Relaxed structures: amorphous SiO2/HfO2 with an oxide layer of 75% Y and 25% Sn

Each slab has the added oxide between SiO2 below and HfO2 above. Learned potentials melted, quenched and relaxed it. DFT then relaxed only its middle, for up to 12 steps.

A slab (Hf24O109Si24Sn2Y6), relaxed in r2SCAN:
165
Lattice="10.5 0 0 0 10.5 0 0 0 29" pbc="T T F"
O 5.676 0.878 5.018
O 5.989 3.707 5.15
O 4.788 8.552 5.234
O 7.83 5.786 5.426
O 5.156 6.067 5.781
Si 5.198 10.013 5.837
Si 5.959 2.256 5.9
Si 6.423 5.077 5.926
O -0.001 6.681 5.873
O 2.629 6.923 5.913
Si 4.192 7.309 6.14
O 2.158 2.069 6.295
O 1.403 4.589 6.29
Si 8.938 6.659 6.28
O 8.448 8.192 6.274
O 8.978 0.225 6.508
O 7.445 2.252 6.524
O 3.774 10.405 6.506
Si 1.363 6.176 6.613
O 10.113 2.678 6.816
O 6.44 9.789 6.858
O 4.737 2.256 7
Si 1.163 3.161 6.976
Si 3.377 1.341 7.09
Si 8.837 1.728 7.121
Si 8.029 9.513 7.066
O 6.666 4.734 7.52
O 4.245 7.67 7.738
O 8.926 6.031 7.791
O 1.363 6.406 8.241
O 6.693 7.176 8.361
O 1.645 3.34 8.532
Si 7.486 5.762 8.475
O 2.813 1.052 8.588
O 8.643 1.626 8.728
O 8.263 9.516 8.677
Si 5.213 7.354 8.978
Si 2.389 2.323 9.531
Si 8.37 0.275 9.677
O 4.665 6.117 9.842
Si 0.956 6.512 9.808
O 7.667 5.281 9.988
O 5.317 8.592 10.025
O 3.683 3.109 10.119
O 0.508 8.03 10.213
O 10.277 5.491 10.277
O 6.97 0.668 10.377
O 2.203 6.057 10.747
O 1.466 1.919 10.776
O 9.353 10.09 10.806
Si 8.851 5.758 10.996
Si 3.74 6.187 11.176
O 8.748 7.361 11.275
Si 9.872 8.59 11.282
Si 4.214 3.311 11.633
Si 5.208 8.652 11.648
Si 6.16 0.959 11.724
O 5.595 2.48 11.758
O 4.262 4.897 12.022
O 3.865 7.657 11.955
O 5.073 10.264 11.973
Si 1.909 1.667 12.332
O 8.616 4.817 12.298
O 2.271 0.139 12.502
O 6.358 8.024 12.537
O 3.202 2.629 12.685
O 10.406 8.668 12.791
O 7.233 0.957 12.929
O 0.817 2.224 13.345
Y 1.83 9.051 13.667
Si 8.604 4.659 13.908
O 9.22 6.07 14.438
Y 7.148 7.318 14.369
Si 7.524 0.657 14.453
O 7.034 4.712 14.466
O 9.287 3.449 14.632
O 9.083 0.713 14.752
O 7.243 9.616 14.933
Hf 0.078 2.012 15.131
O 3.406 9.338 15.222
O 1.417 5.275 15.308
O 0.965 0.045 15.353
O 4.52 4.953 15.423
O 6.628 1.589 15.471
O 5.515 7.6 15.608
Sn 5.952 3.541 15.709
Sn 2.788 4.002 15.89
O 0.772 8.081 16.022
Hf 10.392 6.271 16.105
Y 9.518 9.535 16.133
Y 5.338 9.651 16.126
O 4.223 2.511 16.195
O 8.548 7.514 16.387
O 1.505 2.603 16.471
Hf 2.211 9.637 16.786
O 9.649 2.112 17.11
Y 4.557 6.505 17.198
O 3.842 0.188 17.552
O 6.237 3.302 17.73
O 3.081 4.776 17.69
O 9.963 5.181 17.733
O 2.939 7.999 17.788
O 6.514 5.893 17.903
O 8.488 9.955 17.988
O 6.061 8.575 18.056
O 0.82 10.445 18.1
Hf 4.435 2.013 18.196
Hf 7.83 7.474 18.29
Y 7.994 1.849 18.44
Hf 0.673 2.027 18.446
O 9.812 7.62 18.838
O 2.661 2.364 18.946
O 5.996 0.978 19.028
O 9.748 1.215 19.628
Hf 2.78 4.448 19.633
Hf 6.412 4.737 19.597
O 4.155 6.115 19.584
Hf 9.906 9.664 19.583
Hf 10.023 5.592 19.666
Hf 2.775 7.675 19.724
Hf 6.096 9.671 19.725
O 1.478 6.122 19.818
O 0.75 3.684 19.891
O 8.009 6.081 19.87
O 7.834 3.419 20.039
O 4.666 3.508 20.023
O 1.135 8.801 20.243
O 4.424 8.8 20.241
O 7.905 8.854 20.169
O 2.756 4.779 21.818
O 6.254 4.782 21.818
O 9.748 4.783 21.819
O 2.755 10.03 21.819
O 6.255 10.033 21.82
O 9.748 10.034 21.82
O 2.76 2.254 22.01
O 6.26 2.256 22.016
O 9.759 2.258 22.016
O 2.761 7.504 22.011
O 6.261 7.507 22.016
O 9.759 7.508 22.016
Hf 1.01 3.37 22.302
Hf 4.51 3.371 22.302
Hf 8.008 3.373 22.305
Hf 1.01 8.62 22.303
Hf 4.511 8.621 22.304
Hf 8.009 8.624 22.307
Hf 2.76 0.784 23.402
Hf 6.26 0.786 23.405
Hf 9.759 0.787 23.405
Hf 2.76 6.034 23.401
Hf 6.26 6.034 23.404
Hf 9.759 6.037 23.404
O 1.012 1.932 23.829
O 4.508 1.933 23.829
O 8.011 1.936 23.831
O 1.007 4.741 23.77
O 4.51 4.74 23.774
O 8.005 4.743 23.777
O 1.012 7.182 23.828
O 4.509 7.182 23.83
O 8.011 7.185 23.831
O 1.007 9.991 23.772
O 4.51 9.991 23.775
O 8.005 9.994 23.78

A slab (Hf24O109Si24Sn2Y6), relaxed in r2SCAN:
165
Lattice="10.5 0 0 0 10.5 0 0 0 29" pbc="T T F"
O 1.223 1.496 5.198
O 0.797 4.043 5.191
O 8.543 4.627 5.167
O 10.306 6.548 5.189
O 5.775 4.204 5.428
O 3.434 2.932 5.482
O 0.224 9.252 5.527
Si 10.056 5 5.671
Si 1.808 2.898 5.807
Si 1.114 0.074 5.979
Si 7.151 4.893 5.991
O 6.842 6.506 6.023
O 2.092 7.518 6.019
O 2.669 10.062 6.033
Si 0.482 7.724 6.071
O 4.549 8.046 6.329
Si 4.738 3.371 6.385
Si 3.081 8.616 6.667
Si 5.918 7.465 6.96
O 5.706 2.26 7.155
O 0.391 0.531 7.348
O 10.038 4.964 7.303
O 1.788 3.089 7.445
O 7.397 4.171 7.438
O 6.677 8.809 7.442
O 8.363 1.619 7.533
O 4.088 4.281 7.581
O 0.072 7.45 7.647
Si 7.131 2.637 7.922
Si 9.507 0.617 8.155
O 2.691 8.867 8.232
Si 2.647 4.184 8.317
O 1.87 5.605 8.306
Si 0.286 5.98 8.327
O 5.611 6.534 8.252
O 8.942 9.605 8.26
Si 7.537 9.067 8.788
O 4.581 9.867 9.443
O 6.985 2.882 9.513
O 9.87 1.112 9.642
O 6.983 10.476 9.556
Si 3.472 8.741 9.687
O 3.055 3.749 9.812
Si 5.832 6.827 9.798
O 7.167 7.843 9.831
O 10.313 5.922 9.901
O 1.996 1.441 10.249
O 4.393 7.466 10.232
Si 5.555 0.284 10.316
O 4.706 1.706 10.285
O 0.337 3.484 10.323
Si 0.454 1.88 10.525
O 6.123 5.4 10.48
Si 3.278 2.368 10.609
Si 6.952 4.016 10.685
O 2.434 9.089 10.838
O 8.458 4.466 10.973
Si 10.023 4.72 10.991
O 5.749 10.414 11.857
O 6.402 3.24 11.975
O 10.237 8.86 12.024
O 0.094 1.562 12.054
O 3.167 2.759 12.22
Sn 1.583 8.726 12.537
O 10.406 4.754 12.602
O 4.339 5.378 12.901
Y 9.259 10.439 12.904
Sn 4.878 3.445 13.14
O 2.279 7.034 13.175
O 4.598 8.167 13.516
Si 3.816 6.721 13.644
Y 1.37 2.33 13.695
O 1.916 10.319 13.739
O 7.452 9.384 13.77
Hf 5.498 9.914 13.765
O 4.875 1.484 14.014
Si 10.07 4.947 14.253
O 10.044 1.274 14.528
O 9.832 6.484 14.602
O 5.774 3.804 14.835
O 10.006 9.23 14.782
O 8.809 4.054 14.855
O 0.9 4.221 14.936
Hf 8.399 7.925 14.9
O 7.087 6.471 14.959
O 3.791 6.379 15.239
Hf 0.947 10.348 15.565
O 1.807 1.779 15.837
O 5.652 10.178 15.825
Hf 7.127 4.754 15.882
O 3.552 3.76 16.004
Y 5.036 1.981 16.146
Y 8.781 1.731 16.186
Si 4.068 5.297 16.373
O 7.86 8.66 16.656
O 1.977 9.088 16.675
O 7.016 2.751 16.796
Hf 1.662 3.612 16.887
O 5.496 5.432 17.101
O 10.239 0.254 17.324
O 10.105 3.003 17.311
O 2.954 5.531 17.566
Hf 6.017 9.534 17.709
O 4.159 0.318 17.783
O 7.516 0.408 17.839
O 8.188 5.074 17.787
O 0.423 4.997 18.105
O 4.573 8.098 18.291
Hf 2.869 9.244 18.332
Hf 9.021 9.379 18.25
Si 9.484 4.216 18.403
O 2.243 2.533 18.547
O 10.181 7.855 18.552
O 5.227 2.797 18.924
O 7.29 8.259 19.015
Hf 3.894 6.289 19.247
Y 0.345 1.494 19.254
Hf 3.904 1.532 19.428
Y 7.144 1.912 19.371
Hf 7.478 6.371 19.368
O 9.121 3.025 19.485
Hf 0.701 6.474 19.477
O 2.339 7.682 19.463
O 2.218 0.077 19.773
O 5.626 0.187 19.83
O 9.279 0.012 19.892
O 9.288 5.499 19.903
O 5.743 5.587 19.872
O 2.322 5.236 19.988
O 0.476 1.308 21.53
O 3.983 1.304 21.525
O 7.488 1.305 21.525
O 0.486 6.56 21.539
O 3.992 6.559 21.531
O 7.487 6.558 21.534
O 0.484 4.034 21.728
O 3.987 4.031 21.716
O 7.486 4.03 21.725
O 0.482 9.28 21.731
O 3.983 9.279 21.724
O 7.486 9.277 21.727
Hf 5.737 5.148 22.013
Hf 9.234 5.149 22.021
Hf 2.237 5.15 22.015
Hf 2.233 10.397 22.014
Hf 5.735 10.393 22.008
Hf 9.232 10.397 22.015
Hf 0.483 2.561 23.115
Hf 3.985 2.562 23.107
Hf 7.484 2.557 23.111
Hf 0.484 7.813 23.125
Hf 3.986 7.81 23.118
Hf 7.484 7.81 23.121
O 2.232 1.269 23.482
O 5.735 1.265 23.477
O 9.23 1.266 23.488
O 2.238 3.71 23.537
O 5.732 3.707 23.538
O 9.232 3.708 23.545
O 2.243 6.518 23.489
O 5.736 6.515 23.491
O 9.233 6.517 23.496
O 2.234 8.961 23.545
O 5.734 8.959 23.541
O 9.232 8.961 23.549

A slab (Hf24O109Si24Sn2Y6), relaxed in r2SCAN:
165
Lattice="10.5 0 0 0 10.5 0 0 0 29" pbc="T T F"
O 5.078 5.465 5.145
O 4.267 8.167 5.092
O 4.216 2.88 5.22
O 3.462 0.288 5.335
O 9.48 2.924 5.532
O 1.594 2.156 5.614
O 6.843 3.628 5.584
O 1.657 8.867 5.731
Si 5.261 3.991 5.845
Si 5.203 6.975 5.771
Si 3.259 9.254 5.842
Si 3.172 1.799 5.891
O 6.788 7.422 5.873
O 10.28 0.239 5.967
O 8.656 5.58 6.055
O 9.494 8.159 6.103
Si 0.085 1.847 6.163
Si 8.335 3.964 6.159
Si 8.275 7.118 6.535
Si 0.212 9.227 6.454
O 4.516 6.729 7.211
O 3.715 9.208 7.413
O 3.427 1.845 7.502
O 4.916 3.97 7.458
O 8.313 3.641 7.739
O 0.013 2.103 7.765
O 0.502 9.185 8.073
O 8.092 7.309 8.155
Si 3.869 7.798 8.21
Si 4.4 2.756 8.431
Si 9.313 2.744 8.633
O 2.362 7.375 8.638
O 5.733 1.923 8.826
Si 0.99 8.077 9.16
O 8.366 1.62 9.253
O 10.352 6.936 9.274
O 3.597 3.435 9.629
Si 8.782 7.155 9.604
O 4.634 8.024 9.61
O 10.102 3.738 9.661
Si 6.891 1.698 9.964
O 8.421 8.584 10.216
O 1.073 8.799 10.617
O 6.938 0.214 10.715
O 8.37 6.064 10.747
Si 0.456 4.133 10.959
O 6.893 2.823 11.079
O 1.332 5.511 11.079
O 9.64 0.085 11.219
Si 3.193 3.183 11.162
Si 4.33 8.222 11.182
Si 8.213 9.83 11.157
O 1.57 3.015 11.272
O 3.923 1.834 11.629
O 3.837 9.687 11.608
Si 0.557 9.919 11.681
O 1.688 0.534 11.777
O 3.307 7.13 11.805
O 5.792 8.042 11.854
O 3.572 4.503 12.017
O 9.781 4.293 12.11
Si 2.539 5.755 12.18
Si 3.224 0.525 12.294
Si 8.966 5.779 12.262
O 7.932 9.22 12.715
O 9.898 6.906 12.819
Y 7.899 3.045 12.891
Si 6.383 8.788 13.138
O 0.299 9.412 13.212
O 7.875 5.317 13.385
O 5.759 10.195 13.559
O 8.957 1.418 13.674
O 1.982 5.798 13.709
O 3.285 0.718 13.881
O 6.318 2.58 14.343
O 6.14 7.748 14.391
Sn 9.265 10.181 14.425
Y 0.616 7.506 14.477
O 3.977 3.678 14.918
O 2.579 8.567 14.999
Hf 5.998 0.682 15.233
O 9.1 8.327 15.238
Si 5.49 3.566 15.387
Y 7.854 6.426 15.422
Sn 4.331 7.862 15.473
Y 2.214 4.51 15.598
Y 2.332 0.338 15.687
O 7.679 10.491 15.816
O 6.322 4.837 15.91
O 10.201 5.901 15.896
O 0.246 10.263 15.873
O 1.196 2.405 16.155
O 4.615 9.948 16.176
O 3.669 6.111 16.262
O 5.419 2.321 16.547
O 5.59 7.731 17.039
Y 9.548 9.341 17.434
Hf 10.436 2.675 17.631
O 1.18 4.511 17.711
O 8.451 7.284 17.717
O 0.596 7.799 17.836
O 9.026 4.178 17.916
Hf 10.211 6.018 17.935
O 3.285 0.762 17.971
O 9.146 1.085 17.993
O 3.88 4.154 18.119
Hf 4.643 6.199 18.143
O 3.262 7.895 18.108
Hf 4.693 9.389 18.256
Hf 4.756 2.276 18.436
O 5.968 0.441 18.622
O 6.44 5.665 18.981
O 1.078 2.45 19.246
O 6.453 2.744 19.352
O 5.664 8.13 19.439
O 0.863 9.747 19.403
Hf 7.761 0.951 19.463
Hf 7.781 4.254 19.527
Hf 2.288 4.356 19.476
Hf 7.498 7.534 19.495
Hf 1.866 7.918 19.491
Hf 2.111 0.724 19.646
O 1.033 6.031 19.66
O 8.374 9.461 19.671
O 3.581 5.981 19.948
O 8.847 5.997 20.025
O 3.461 9.61 20.029
O 3.515 2.485 20.07
O 8.866 2.556 20.115
O 2.357 0.776 21.666
O 7.606 0.773 21.667
O 2.356 4.274 21.668
O 7.604 4.275 21.668
O 2.356 7.775 21.665
O 7.607 7.771 21.665
O 4.884 0.775 21.867
O 10.136 0.772 21.866
O 4.884 4.278 21.866
O 10.134 4.269 21.867
O 4.885 7.775 21.864
O 10.135 7.772 21.864
Hf 3.774 2.526 22.151
Hf 9.023 2.521 22.152
Hf 3.773 6.027 22.151
Hf 9.024 6.021 22.151
Hf 3.774 9.524 22.151
Hf 9.024 9.523 22.151
Hf 1.112 0.77 23.254
Hf 6.359 0.773 23.253
Hf 1.11 4.269 23.253
Hf 6.359 4.275 23.254
Hf 1.109 7.771 23.252
Hf 6.362 7.773 23.253
O 2.408 2.522 23.624
O 7.654 2.522 23.623
O 2.408 6.025 23.625
O 7.658 6.026 23.625
O 2.408 9.522 23.624
O 7.656 9.526 23.622
O 5.214 2.527 23.679
O 10.466 2.52 23.678
O 5.216 6.027 23.678
O 10.467 6.021 23.676
O 5.216 9.523 23.678
O 10.466 9.521 23.678

A slab (Hf24O109Si24Sn2Y6), relaxed in r2SCAN:
165
Lattice="10.5 0 0 0 10.5 0 0 0 29" pbc="T T F"
O 6.141 0.869 5.099
O 4.824 8.987 5.219
O 6.362 3.542 5.325
O 5.346 5.989 5.277
O 8.602 1.873 5.385
O 3.577 0.885 5.719
Si 7.016 2.098 5.725
Si 4.957 0.007 5.827
O 10.083 3.88 5.848
O 0.947 1.643 5.859
O 9.335 6.486 5.91
Si 5.143 7.518 5.887
O 1.465 5.712 5.953
Si 9.977 2.309 6.194
Si 5.979 4.816 6.255
Si 10.425 5.354 6.405
O 6.708 7.78 6.367
Si 2.174 0.802 6.539
O 1.809 9.721 6.511
O 3.753 7.246 6.75
Si 7.979 6.825 6.785
O 7.331 5.355 6.974
Si 2.366 6.455 7.104
O 6.782 2.084 7.338
O 5.356 10.391 7.424
O 5.014 4.557 7.535
O 1.222 7.476 7.649
O 9.706 1.882 7.741
Si 1.21 9.049 7.859
O 10.347 5.186 8.02
O 2.41 1.189 8.136
O 8.545 7.534 8.105
O 10.334 9.829 8.134
Si 6.513 0.741 8.195
O 2.702 5.34 8.231
O 7.905 10.429 8.214
Si 9.359 0.531 8.575
Si 4.13 4.897 8.852
O 2.068 9.404 9.226
O 4.793 6.284 9.462
Si 2.379 0.444 9.577
Si 10.159 5.048 9.578
O 6.024 0.998 9.674
Si 8.431 7.274 9.735
O 8.725 5.699 9.938
O 4.885 8.974 9.905
O 3.888 3.798 9.982
O 9.358 0.757 10.164
O 10.158 3.562 10.234
O 6.955 7.594 10.223
O 0.828 5.834 10.378
Si 5.364 7.478 10.357
O 3.673 0.657 10.521
Si 5.144 10.441 10.511
O 1.362 1.184 10.65
O 9.453 8.071 10.73
Si 10.417 0.79 11.37
Y 2.915 3.019 11.729
O 7.894 3.392 11.662
Si 9.456 3.474 11.73
O 4.938 7.292 11.902
O 5.834 10.439 11.945
Si 0.914 5.7 11.996
O 0.03 9.891 12.144
O 10.116 2.065 12.338
Si 10.025 8.313 12.268
O 10.068 4.822 12.527
O 2.176 4.872 12.475
O 4.757 2.36 12.626
O 0.828 7.243 12.56
O 7.079 6.014 12.887
Si 5.47 0.977 13.138
Y 6.531 3.809 13.178
Si 5.731 6.842 13.245
O 9.116 7.989 13.52
O 6.773 1.542 13.865
O 4.862 5.589 13.921
O 4.42 0.063 13.992
O 2.142 2.327 14.169
O 5.987 8.114 14.229
O 1.456 9.415 14.523
Sn 2.506 0.482 14.633
O 8.16 3.842 14.64
Y 8.471 6.127 14.592
Y 1.648 7.408 15.225
Y 8.224 1.857 15.505
O 2.661 5.246 15.736
O 10.427 5.945 15.721
O 3.758 7.737 15.676
Hf 5.214 9.232 15.72
Y 1.123 3.762 15.836
Sn 4.542 5.888 15.9
O 6.678 6.044 15.947
O 10.319 1.759 16.234
O 3.561 0.072 16.276
O 6.471 0.228 16.291
O 1.148 7.845 17.405
O 5.683 8.126 17.444
O 7.909 2.497 17.595
O 1.941 2.616 17.563
O 5.029 5.298 17.744
Hf 10.205 6.427 17.739
O 8.524 7.657 17.659
O 5.049 2.426 17.766
O 8.643 0.062 17.9
Hf 3.398 1.23 17.919
O 8.624 5.117 18.025
Hf 6.902 6.26 17.978
Hf 10.427 0.984 18.112
O 0.71 4.78 18.121
Hf 6.639 0.901 18.203
O 1.745 0.017 18.303
O 4.711 10.466 18.687
Hf 8.29 3.537 19.245
Hf 1.442 8.708 19.227
Hf 4.949 3.815 19.281
Hf 5.162 8.674 19.328
Hf 8.575 8.939 19.265
Hf 1.751 3.67 19.357
O 6.702 4.784 19.519
O 10.227 2.436 19.558
O 3.26 4.812 19.609
O 6.877 9.938 19.605
O 10.297 9.935 19.615
O 10.334 7.351 19.687
O 3.28 7.938 19.68
O 3.268 2.199 19.787
O 6.752 2.242 19.827
O 6.802 7.421 19.752
O 1.53 3.397 21.426
O 5.023 3.399 21.424
O 8.531 3.396 21.423
O 1.528 8.646 21.421
O 5.023 8.648 21.421
O 8.531 8.646 21.418
O 1.532 0.87 21.615
O 5.031 0.873 21.615
O 8.533 0.871 21.616
O 1.534 6.118 21.617
O 5.031 6.122 21.616
O 8.533 6.12 21.61
Hf 3.281 1.99 21.908
Hf 6.783 1.988 21.907
Hf 10.283 1.988 21.908
Hf 3.281 7.239 21.907
Hf 6.783 7.238 21.902
Hf 10.284 7.237 21.904
Hf 1.532 4.653 23.01
Hf 5.031 4.656 23.007
Hf 8.534 4.654 23.003
Hf 1.531 9.901 23.006
Hf 5.031 9.905 23.005
Hf 8.532 9.9 23.004
O 3.283 0.554 23.434
O 6.782 0.552 23.433
O 10.283 0.551 23.435
O 3.281 3.363 23.38
O 6.781 3.364 23.375
O 10.282 3.361 23.378
O 3.284 5.805 23.437
O 6.785 5.804 23.43
O 10.281 5.803 23.433
O 3.279 8.612 23.376
O 6.782 8.612 23.37
O 10.281 8.609 23.373

A slab (Hf24O109Si24Sn2Y6), relaxed in r2SCAN:
165
Lattice="10.5 0 0 0 10.5 0 0 0 29" pbc="T T F"
O 1.266 4.502 5.106
O 0.423 7.21 5.215
O 9.204 5.132 5.284
O 2.024 1.841 5.432
O 6.231 4.824 5.471
O 7.524 7.031 5.54
O 1.295 9.807 5.5
O 6.347 9.361 5.621
Si 0.225 5.643 5.671
O 9.134 9.117 5.655
O 3.734 3.728 5.816
Si 2.143 3.384 5.936
Si 7.704 5.474 5.878
Si 0.193 8.676 5.94
O 3.873 10.435 6.024
Si 7.675 8.526 6.102
Si 2.305 0.413 6.165
Si 4.957 4.532 6.5
Si 5.14 9.681 6.697
O 4.251 5.845 7.138
O 0.579 5.734 7.265
O 7.866 5.01 7.426
O 4.654 8.32 7.436
O 1.551 3.405 7.477
O 0.396 8.59 7.531
O 2.048 0.667 7.749
O 5.615 3.677 7.717
O 7.579 8.41 7.727
O 5.914 10.472 7.898
O 7.849 2.363 8.166
Si 7.139 3.821 8.246
Si 4.088 7.032 8.226
Si 1.022 4.642 8.389
O 2.556 7.418 8.576
Si 7.001 9.549 8.722
O 10.016 4.025 8.828
Si 1.189 8.236 8.88
O 8.147 0.031 9.334
Si 2.318 0.484 9.325
Si 7.857 1.588 9.603
O 4.907 6.683 9.575
O 1.824 5.037 9.658
O 1.589 9.592 9.707
O 3.915 0.397 9.758
O 7.46 4.305 9.808
O 0.183 7.385 9.864
O 6.365 8.827 10.006
O 6.308 1.774 10.15
Si 9.123 3.944 10.124
O 1.783 1.765 10.185
O 8.924 2.363 10.558
Si 5.622 7.581 10.715
Si 4.95 1.161 10.752
O 9.645 5.051 11.161
Si 10.485 6.468 11.182
O 4.109 2.47 11.326
O 6.626 6.632 11.525
Si 2.457 2.309 11.555
Y 5.805 4.484 11.75
O 4.582 8.288 11.774
O 5.442 0.245 11.986
O 1.381 6.322 12.049
O 3.907 5.288 12.111
O 1.848 3.619 12.232
O 9.637 7.257 12.337
Si 2.411 5.136 12.544
O 2.293 1.042 12.575
Si 5.063 9.423 12.814
O 7.139 3.182 12.875
Y 7.692 7.027 13.469
O 6.207 8.818 13.813
Si 2.471 0.119 13.852
O 6.29 5.309 13.898
O 3.989 9.915 13.93
O 1.595 9.272 14.021
Y 0.544 7.332 14.115
Si 7.34 4.091 14.167
O 2.134 5.415 14.162
O 8.749 5.056 14.285
O 9.137 8.384 14.518
O 2.41 0.852 15.295
O 3.681 3.288 15.493
O 7.543 3.327 15.614
O 0.46 3.214 15.828
Hf 5.745 8.932 15.846
Hf 2.079 4.352 15.88
Hf 9.365 4.395 16.12
O 0.301 5.891 16.138
O 4.097 7.688 16.074
O 7.152 7.58 16.264
Sn 8.99 9.108 16.289
Y 2.537 9.291 16.256
O 7.274 10.242 16.343
O 0.549 8.473 16.441
Sn 3.753 1.788 16.814
O 4.649 10.441 16.759
Y 7.365 1.786 17.453
O 9.453 0.112 17.636
O 2.352 5.564 17.613
O 2.353 3.018 17.707
O 9.152 2.988 17.681
O 2.201 0.356 17.816
O 8.786 5.477 17.786
Y 0.482 1.808 17.894
O 5.351 2.491 17.855
O 5.693 5.504 17.913
Hf 4.061 6.716 17.919
Hf 0.593 7.023 18.019
O 9.104 7.969 17.983
Hf 7.297 6.918 18.311
O 2.515 8.104 18.301
O 5.452 8.187 18.279
Hf 5.555 4.046 19.402
Hf 9.059 4.237 19.412
Hf 2.224 4.264 19.426
Hf 9.203 9.568 19.433
O 7.354 3.155 19.461
O 0.427 3.274 19.545
O 0.409 8.489 19.542
Hf 2.047 9.764 19.472
Hf 5.81 9.763 19.489
O 7.376 0.484 19.605
O 0.45 5.802 19.687
O 7.441 8.459 19.722
O 3.848 5.848 19.816
O 3.964 0.006 19.883
O 0.388 0.489 19.877
O 3.834 3.233 19.906
O 7.454 5.702 19.933
O 2.167 4.582 21.522
O 5.67 4.574 21.525
O 9.167 4.577 21.522
O 2.162 9.828 21.521
O 5.668 9.825 21.527
O 9.158 9.828 21.525
O 5.667 1.849 21.73
O 2.167 1.852 21.723
O 9.165 1.853 21.726
O 2.165 7.104 21.707
O 5.664 7.098 21.715
O 9.162 7.102 21.712
Hf 0.414 0.738 22.011
Hf 3.915 0.738 22.017
Hf 7.416 0.735 22.018
Hf 0.413 5.987 22
Hf 3.913 5.985 22.005
Hf 7.414 5.983 22.005
Hf 2.167 3.324 23.108
Hf 5.669 3.32 23.112
Hf 9.169 3.323 23.11
Hf 2.163 8.568 23.101
Hf 5.665 8.566 23.105
Hf 9.163 8.567 23.104
O 0.418 2.172 23.538
O 3.916 2.172 23.544
O 7.418 2.17 23.546
O 0.416 4.613 23.473
O 3.914 4.611 23.477
O 7.419 4.611 23.48
O 0.415 7.417 23.527
O 3.911 7.416 23.531
O 7.414 7.414 23.532
O 0.41 9.857 23.476
O 3.91 9.856 23.479
O 7.412 9.855 23.485

A slab (Hf24O109Si24Sn2Y6), relaxed in r2SCAN:
165
Lattice="10.5 0 0 0 10.5 0 0 0 29" pbc="T T F"
O 4.432 2.27 5.158
O 1.666 3.479 5.275
O 6.175 0.134 5.444
O 9.395 3.806 5.502
O 7.003 2.709 5.576
O 8.606 9.774 5.827
Si 5.783 1.675 5.885
Si 3.135 2.977 5.891
O 7.207 5.324 6.118
O 6.801 7.912 6.1
Si 0.353 3.848 6.226
Si 7.929 3.869 6.229
O 0.163 8.031 6.15
Si 7.053 9.508 6.27
O 0.58 0.2 6.384
O 3.737 4.37 6.456
O 2.503 6.864 6.603
Si 10.016 9.482 6.567
O 0.433 5.36 6.843
O 2.725 1.775 6.897
Si 6.63 6.561 7.005
Si 0.928 6.899 7.056
Si 3.577 5.791 7.202
O 5.041 6.431 7.294
Si 1.262 1.297 7.386
O 0.365 2.667 7.373
O 5.627 1.62 7.52
O 8.175 3.65 7.815
O 6.676 9.743 7.843
O 9.646 9.429 8.135
O 7.392 6.573 8.45
Si 6.426 0.661 8.577
O 2.892 5.455 8.633
O 0.65 7.372 8.611
O 1.536 0.612 8.815
O 7.923 1.244 8.84
Si 7.866 2.886 9.196
Si 10.016 8.359 9.339
O 3.56 2.205 9.587
O 6.283 3.206 9.728
O 5.718 0.385 9.956
Si 7.224 7.123 9.967
O 8.594 8.026 10.017
Si 2.427 1.122 10.112
O 1.279 4.073 10.134
Si 2.564 5.069 10.145
O 5.813 7.873 10.084
O 9.056 3.382 10.202
Si 4.761 3.067 10.368
O 3.978 4.446 10.676
O 0.416 8.437 10.747
Si 10.31 4.159 10.893
O 3.387 10.479 10.877
O 10.14 5.772 10.995
O 7.307 5.914 11.056
O 2.203 6.422 11.069
Si 4.886 0.57 11.299
O 1.442 1.595 11.289
Si 0.639 6.977 11.491
Y 4.407 7.902 11.606
O 4.936 2.137 11.713
O 0.049 3.505 12.377
O 5.427 10.108 12.434
O 4.781 5.996 12.676
O 6.524 8.001 12.75
Si 1.019 2.207 12.754
O 8.252 9.971 12.797
Sn 6.783 6.077 12.976
O 0.358 7.183 13.045
Si 6.806 9.52 13.246
O 2.347 2.873 13.456
O 0.377 1.14 13.741
O 3.669 8.109 13.667
O 8.266 5.103 13.818
Y 9.924 9.232 13.996
Sn 4.091 6.253 14.636
O 1.496 9.308 14.598
O 2.103 5.238 14.727
Y 10.289 5.657 14.669
Si 2.828 3.735 14.758
O 4.368 4.209 14.793
O 6.539 9.733 14.794
Si 3.018 8.963 14.893
O 6.077 6.226 15.026
O 3.605 10.416 15.311
O 9.577 7.491 15.521
Y 7.195 4.337 15.661
Y 1.294 0.718 15.812
O 3.208 7.749 16.014
O 9.832 10.101 16.039
O 2.44 2.832 16.059
O 9.616 3.906 16.056
Y 5.569 0.425 16.207
O 6.274 2.516 16.252
Hf 9.457 8.572 17.26
O 7.587 9.604 17.647
O 1.652 9.934 17.584
O 7.676 4.311 17.8
O 4.65 9.464 17.821
O 0.841 1.958 17.871
Hf 9.539 3.045 17.851
O 7.937 7.076 17.937
O 0.884 7.32 17.946
O 4.474 1.56 17.985
O 4.487 4.097 17.961
O 7.993 1.762 18.08
Hf 2.835 2.882 18.121
O 4.549 6.936 18.066
Hf 2.772 8.255 18.137
Hf 6.169 2.937 18.356
Hf 6.231 8.195 18.385
O 2.336 4.532 19.116
O 9.883 4.545 19.091
O 9.8 9.674 19.074
Hf 8.061 0.279 19.437
Hf 0.976 0.369 19.37
Hf 4.42 5.525 19.442
Hf 7.972 5.662 19.416
Hf 4.477 0.201 19.535
Hf 0.847 5.966 19.47
O 2.759 9.598 19.74
O 2.697 1.703 19.84
O 6.201 4.438 19.772
O 6.259 9.598 19.834
O 6.185 1.622 19.933
O 9.749 1.59 19.939
O 2.709 6.941 19.886
O 6.254 6.9 19.955
O 9.616 6.878 20.02
O 0.956 0.489 21.584
O 4.457 0.493 21.584
O 7.964 0.489 21.585
O 0.955 5.739 21.585
O 4.454 5.742 21.583
O 7.963 5.741 21.585
O 0.955 3.018 21.78
O 4.452 3.02 21.777
O 7.953 3.018 21.782
O 0.952 8.267 21.784
O 4.452 8.269 21.781
O 7.949 8.267 21.783
Hf 2.703 1.906 22.068
Hf 6.202 1.908 22.069
Hf 9.704 1.904 22.068
Hf 2.701 7.157 22.07
Hf 6.2 7.156 22.071
Hf 9.701 7.154 22.071
Hf 0.955 4.491 23.169
Hf 4.453 4.492 23.168
Hf 7.956 4.491 23.169
Hf 0.953 9.742 23.17
Hf 4.453 9.742 23.169
Hf 7.953 9.741 23.17
O 2.702 0.537 23.541
O 6.205 0.536 23.539
O 9.705 0.535 23.542
O 2.703 5.787 23.542
O 6.204 5.785 23.54
O 9.705 5.786 23.544
O 2.705 3.345 23.594
O 6.201 3.346 23.593
O 9.704 3.345 23.592
O 2.703 8.597 23.595
O 6.199 8.595 23.597
O 9.7 8.595 23.594
